Relaxed structures: Rh2Ge on SiGe(110)

The contact is strained to fit the semiconductor's face, in one or more orientations, and the learned potential PET-MAD chose the terminations. DFT then relaxed each cell, with the semiconductor's middle held.

A periodic cell with two interfaces (Ge46Rh37Si27), relaxed in r2SCAN:
110
Lattice="3.9206 5.5446 0 -3.9206 5.5446 0 1.9613 -1.5614 44.1594" pbc="T T T"
Si -1.96 2.772 0
Si 1.96 2.772 0
Ge 0 4.158 0
Ge 0 9.703 0
Si 0 5.545 1.96
Si 3.921 5.545 1.96
Ge -1.96 6.931 1.96
Ge 1.96 6.931 1.96
Si 1.96 2.772 3.921
Ge 0 4.158 3.921
Si 1.96 8.317 3.921
Ge 0 9.703 3.921
Si -0.001 5.553 5.841
Si 3.92 5.547 5.863
Ge -1.96 6.936 5.899
Ge 1.96 6.935 5.899
Ge 0 4.133 7.743
Ge 0 9.705 7.798
Si 1.973 2.762 7.883
Si 1.948 8.307 7.883
Si 0 5.472 9.732
Si 3.92 5.523 9.759
Ge -1.973 6.963 9.935
Ge 1.973 6.964 9.936
Ge 0.001 3.589 11.331
Ge -0.003 9.606 11.651
Rh 2.03 2.475 12.244
Si 0.001 6.585 12.175
Rh 1.891 8.025 12.245
Ge -2.444 5.669 13.056
Ge 2.446 5.673 13.055
Rh 0.002 4.614 13.51
Rh 0.001 1.797 14.248
Rh 0.001 7.312 14.379
Ge 1.975 3.146 14.994
Ge 1.947 8.69 14.995
Rh -1.969 5.586 15.391
Rh 1.971 5.586 15.391
Rh 0.001 3.813 16.363
Rh 0.001 9.341 16.405
Ge 0.001 0.739 16.679
Ge 0.001 6.255 16.739
Rh 1.957 2.118 17.421
Rh 1.966 7.663 17.422
Rh -1.956 4.893 18.142
Rh 1.957 4.893 18.142
Ge 0.001 3.497 18.86
Ge 0.001 9.059 18.871
Rh 0.001 1.033 19.171
Rh 0.001 6.6 19.185
Rh 1.956 2.824 20.205
Rh 1.966 8.369 20.206
Ge -1.959 5.912 20.532
Ge 1.961 5.912 20.531
Rh 0.001 4.533 21.237
Rh 3.921 4.535 21.234
Rh 0.001 1.764 21.951
Rh 0.001 7.309 21.96
Ge 1.963 3.157 22.691
Ge 1.96 8.702 22.692
Rh -1.96 5.634 23.025
Rh 1.962 5.633 23.024
Rh 0.002 3.796 24.003
Rh 3.92 3.806 24.008
Ge 0.001 0.727 24.357
Ge 0.001 6.261 24.36
Rh 1.965 2.082 25.137
Rh 1.957 7.628 25.136
Rh -1.964 4.848 25.906
Rh 1.965 4.851 25.897
Ge 0.001 3.445 26.385
Ge 3.921 3.425 26.386
Rh 0.001 1.168 27.118
Rh 0 6.688 27.12
Ge 1.95 0.146 28.119
Ge 1.972 5.689 28.11
Rh 1.967 2.993 28.297
Rh 1.954 8.539 28.306
Si 0.006 2.2 29.366
Rh -0.005 4.686 29.401
Rh 3.924 4.657 29.446
Si -0.006 7.726 29.374
Rh 1.92 0.993 30.481
Rh 1.985 6.572 30.456
Si -1.945 4.162 30.603
Ge 1.942 4.154 30.761
Si -0.012 1.119 32.118
Ge 0.037 6.738 32.261
Ge 2.048 8.263 32.45
Ge 1.908 2.589 32.56
Ge 3.918 5.384 34.233
Ge 0.01 5.342 34.339
Si -1.968 4.001 34.445
Si 1.976 3.989 34.48
Si -0.003 1.193 36.251
Si 0.007 6.741 36.297
Ge 1.961 8.129 36.348
Ge 1.963 2.569 36.371
Ge 3.921 5.375 38.249
Si -1.96 3.978 38.288
Si 1.962 3.978 38.296
Ge 0.002 5.368 38.271
Si 0.001 1.211 40.239
Ge 1.961 2.597 40.239
Si 0.001 6.755 40.239
Ge 1.961 8.142 40.239
Si -1.959 3.983 42.199
Si 1.961 3.983 42.199
Ge 0.001 5.369 42.199
Ge 3.922 5.369 42.199

A periodic cell with two interfaces (Ge69Rh60Si39), relaxed in r2SCAN:
168
Lattice="3.9206 5.5446 0 -7.8412 5.5446 0 1.9177 -5.494 44.3768" pbc="T T T"
Si -1.96 2.772 0
Si 1.96 2.772 0
Ge -3.921 4.158 0
Ge 0 4.158 0
Si -1.96 8.317 0
Ge -3.921 9.703 0
Si 0 0 1.96
Ge -1.96 1.386 1.96
Si -3.921 5.545 1.96
Si 0 5.545 1.96
Ge -5.881 6.931 1.96
Ge -1.96 6.931 1.96
Si -1.96 2.772 3.921
Si 1.96 2.772 3.921
Ge -3.921 4.158 3.921
Ge 0 4.158 3.921
Si -1.96 8.317 3.921
Ge -3.921 9.703 3.921
Ge -1.959 1.37 5.844
Si -0.001 5.555 5.825
Si -0.003 -0.001 5.884
Si -3.903 5.518 5.948
Ge -5.865 6.913 5.915
Ge -1.961 6.931 5.855
Ge -0.014 4.117 7.714
Si -1.936 2.705 7.803
Si -1.959 8.353 7.769
Si 1.965 2.78 7.877
Ge 3.932 4.184 7.862
Ge -3.873 4.153 7.969
Si -0.034 5.619 9.534
Ge -2.009 7.006 9.705
Ge -1.95 1.389 9.823
Si 0.006 -0.136 9.945
Ge 1.685 1.774 10.086
Si -3.381 4.849 10.325
Si -4.735 2.606 11.428
Ge -0.226 4.224 11.405
Rh -4.049 6.889 11.43
Rh -2.416 3.019 11.594
Ge -5.73 5.041 11.658
Si 3.606 3.951 11.897
Rh 1.547 2.804 12.368
Si -0.772 1.842 12.752
Ge -2.356 6.019 12.948
Rh -0.055 6.583 13.099
Rh -2.368 8.626 13.142
Rh 0.477 0.1 13.527
Rh -0.814 3.993 13.825
Ge 1.711 4.928 13.76
Ge -4.831 6.767 13.829
Ge -3.321 3.21 13.928
Rh -1.801 1.511 14.937
Rh 3.161 3.373 14.933
Rh -3.245 5.266 15.085
Ge -6.327 4.107 15.494
Ge -1.024 6.089 15.531
Ge 0.333 2.375 15.589
Rh 2.217 0.908 16.048
Rh -4.285 2.799 16.097
Rh 0.952 4.719 16.098
Rh -0.317 0.024 16.849
Rh -1.638 3.706 16.843
Rh -2.947 7.457 16.838
Ge 2.934 3.278 17.536
Ge -2.273 1.414 17.594
Ge -3.567 5.137 17.642
Rh -5.883 4.317 17.907
Rh -0.684 6.146 17.945
Rh 0.64 2.457 17.966
Rh 2.985 1.224 18.928
Rh -3.54 3.05 18.944
Rh 1.675 4.898 18.935
Ge -1.96 7.793 19.243
Ge 0.667 0.38 19.266
Ge -0.656 4.076 19.264
Rh -1.303 1.761 19.99
Rh 3.927 3.628 19.965
Rh -2.606 5.475 19.986
Rh -3.907 0.851 20.696
Rh 1.317 2.698 20.718
Rh -5.222 4.555 20.685
Ge -1.956 -0.541 21.421
Ge 3.27 1.318 21.419
Ge -3.258 3.155 21.429
Rh -0.934 3.963 21.744
Rh -2.247 7.683 21.727
Rh 0.364 0.284 21.756
Rh -3.274 5.235 22.74
Rh -1.971 1.517 22.773
Rh 3.243 3.38 22.766
Ge -0.958 6.047 23.044
Ge 1.634 -1.345 23.08
Ge 0.339 2.34 23.114
Rh 2.298 0.941 23.822
Rh -4.242 2.817 23.817
Rh 0.983 4.653 23.83
Rh -2.968 7.479 24.502
Rh -0.326 0.037 24.647
Rh -1.682 3.675 24.577
Ge -2.366 1.383 25.201
Ge 2.877 3.314 25.226
Ge -3.581 5.098 25.159
Rh -0.75 6.122 25.513
Rh 1.986 -1.259 25.622
Rh 0.679 2.475 25.62
Rh 3.063 1.136 26.615
Rh -2.325 -0.464 26.809
Ge -5.947 2.128 26.8
Rh -3.615 2.915 26.838
Ge -0.713 4.065 26.785
Ge 0.662 0.453 26.959
Rh 0.008 -1.887 27.489
Rh -2.579 5.439 27.811
Rh -1.097 1.938 27.92
Ge 2.947 -0.932 28.118
Ge -3.33 1.499 28.749
Rh 1.615 2.325 28.662
Ge 4.158 1.797 28.951
Ge -1.48 -0.868 29.141
Rh -0.124 4.62 29.117
Rh 1.148 -0.485 29.731
Ge -0.36 2.107 30.223
Ge -2.209 5.105 30.272
Si 2.301 1.279 30.623
Ge 2.586 -2.015 31.001
Rh -4.124 1.3 31.066
Rh 4.596 1.485 31.391
Si 0.451 4.562 31.363
Rh -1.305 0.089 31.478
Si 0.314 -1.591 31.896
Rh -3.168 4.004 32.239
Rh 2.29 2.575 32.571
Rh -0.542 2.866 32.709
Si -2.595 1.691 32.852
Si 3.518 0.279 33.26
Ge 0.721 0.659 33.418
Ge -5.036 1.664 33.515
Rh 1.979 -1.499 33.619
Ge -2.567 -1.222 33.834
Ge -1.64 4.74 34.124
Ge 0.156 -3.216 34.338
Si -0.889 1.608 34.927
Rh -3.094 0.82 35
Ge 2.098 -1.418 36.277
Si -3.807 2.619 36.473
Si -0.022 -2.523 36.623
Ge -2.062 -1.206 36.568
Ge -2.023 4.212 36.578
Si -0.064 2.857 36.703
Si 1.994 -0.035 38.366
Ge -3.944 1.446 38.541
Ge 3.852 1.473 38.48
Si -2.011 5.66 38.486
Si -1.999 0.087 38.572
Ge 0.026 1.364 38.553
Si -0.043 -2.722 40.456
Ge -2.003 -1.336 40.456
Ge 1.918 -1.336 40.456
Si -3.963 2.823 40.456
Si -0.043 2.823 40.456
Ge -2.003 4.209 40.456
Si -2.003 0.051 42.417
Si 1.918 0.051 42.417
Ge -3.963 1.437 42.417
Ge -0.043 1.437 42.417
Ge 3.878 1.437 42.417
Si -2.003 5.595 42.417
